Relaxed structures: CoAl(110) on Mo2C(101) (ζ-Fe2N structure)

The metal film is strained to fit the substrate, and the learned potential PET-MAD placed it. DFT then relaxed the substrate's upper half and the film's two nearest planes, with the rest of the film rigid.

The substrate's slab alone (24 C and 48 Mo atoms), relaxed in r2SCAN+rVV10:
72
Lattice="-7.0197 6.0399 0 -7.0197 -6.0399 0 0 0 28.0551" pbc="T T F"
C -4.729 -3.767 5.515
Mo -6.095 -2.262 5.5
C -11.745 -0.741 5.513
C -4.725 -0.741 5.513
C -4.729 2.273 5.515
Mo -6.095 3.778 5.5
Mo -6.236 -5.281 5.655
C -8.303 0.702 5.688
C -1.283 0.702 5.688
Mo -6.236 0.759 5.655
Mo -10.371 0.756 6.053
Mo -3.352 0.756 6.053
Mo -10.419 -2.264 6.266
Mo -3.399 -2.264 6.266
Mo -8.244 -3.729 7.119
Mo -8.244 2.311 7.119
Mo -8.212 -0.7 7.238
Mo -1.192 -0.7 7.238
C -6.771 -2.256 7.381
C -6.771 3.784 7.381
Mo -5.309 -3.798 7.677
Mo -12.323 -0.73 7.677
Mo -5.303 -0.73 7.677
Mo -5.309 2.242 7.677
Mo -10.127 -2.227 8.815
Mo -3.107 -2.227 8.815
Mo -10.096 0.716 8.804
Mo -3.076 0.716 8.804
C -8.659 -3.759 9.147
C -12.168 0.739 9.147
C -5.149 0.739 9.147
C -8.659 2.281 9.147
Mo -7.227 -5.304 9.407
Mo -7.194 -2.284 9.443
Mo -7.227 0.736 9.407
Mo -7.194 3.756 9.443
Mo -5.028 -3.744 10.593
Mo -11.993 -0.715 10.616
Mo -4.974 -0.715 10.616
Mo -5.028 2.296 10.593
C -10.594 -2.265 10.936
C -3.574 -2.265 10.936
C -7.062 -0.759 10.872
C -7.062 5.281 10.872
Mo -9.135 -0.744 11.14
Mo -2.115 -0.744 11.14
Mo -9.164 -3.788 11.164
Mo -9.164 2.252 11.164
Mo -6.923 -5.348 12.392
Mo -6.957 -2.242 12.399
Mo -6.923 0.692 12.392
Mo -6.957 3.798 12.399
C -5.508 -3.776 12.639
C -8.997 0.716 12.646
C -1.978 0.716 12.646
C -5.508 2.264 12.639
Mo -11.057 0.74 12.882
Mo -4.037 0.741 12.882
Mo -11.031 -2.328 12.982
Mo -4.011 -2.328 12.982
Mo -8.762 -3.594 13.834
Mo -8.762 2.446 13.834
Mo -8.945 -0.841 14.03
Mo -1.925 -0.841 14.03
Mo -12.95 -0.708 14.385
C -10.927 -0.714 14.414
Mo -5.93 -0.707 14.385
C -3.908 -0.714 14.414
Mo -6.164 -3.776 14.516
Mo -6.164 2.264 14.516
C -7.425 -2.161 14.706
C -7.425 3.879 14.706

The strained film alone (32 Al and 32 Co atoms), relaxed in r2SCAN+rVV10:
64
Lattice="-7.0197 6.0399 0 -7.0197 -6.0399 0 0 0 28.0551" pbc="T T F"
Al -6.693 -5.216 16.692
Al -10.202 -2.196 16.692
Al -7.57 -1.441 16.692
Al -4.938 -0.686 16.692
Al -2.305 0.069 16.692
Al -11.08 1.579 16.692
Al -8.447 2.334 16.692
Al -5.815 3.089 16.692
Co -8.448 -3.706 16.918
Co -5.815 -2.951 16.918
Co -3.183 -2.196 16.918
Co -11.957 -0.686 16.918
Co -9.325 0.069 16.918
Co -6.693 0.824 16.918
Co -4.06 1.579 16.918
Co -7.57 4.599 16.918
Al -7.132 -3.329 18.842
Al -4.499 -2.574 18.842
Al -10.641 -0.309 18.842
Al -8.009 0.446 18.842
Al -5.377 1.201 18.842
Al -2.744 1.956 18.842
Al -8.886 4.221 18.842
Al -6.254 4.976 18.842
Co -8.886 -1.819 18.862
Co -6.254 -1.064 18.862
Co -3.622 -0.309 18.862
Co -0.989 0.446 18.862
Co -12.396 1.201 18.862
Co -9.764 1.956 18.862
Co -7.132 2.711 18.862
Co -4.499 3.466 18.862
Al -6.693 -5.217 20.865
Co -8.448 -3.707 20.865
Co -5.816 -2.952 20.865
Al -10.203 -2.197 20.865
Co -3.183 -2.197 20.865
Al -7.571 -1.442 20.865
Co -11.958 -0.687 20.865
Al -4.938 -0.687 20.865
Co -9.326 0.068 20.865
Al -2.306 0.068 20.865
Co -6.693 0.823 20.865
Al -11.081 1.578 20.865
Co -4.061 1.578 20.865
Al -8.448 2.333 20.865
Al -5.816 3.088 20.865
Co -7.571 4.598 20.865
Al -7.132 -3.329 22.857
Al -4.5 -2.574 22.857
Co -8.887 -1.819 22.857
Co -6.254 -1.064 22.857
Al -10.642 -0.309 22.857
Co -3.622 -0.309 22.857
Al -8.009 0.446 22.857
Co -0.99 0.446 22.857
Co -12.397 1.201 22.857
Al -5.377 1.201 22.857
Co -9.764 1.956 22.857
Al -2.745 1.956 22.857
Co -7.132 2.711 22.857
Co -4.5 3.466 22.857
Al -8.887 4.221 22.857
Al -6.255 4.976 22.857
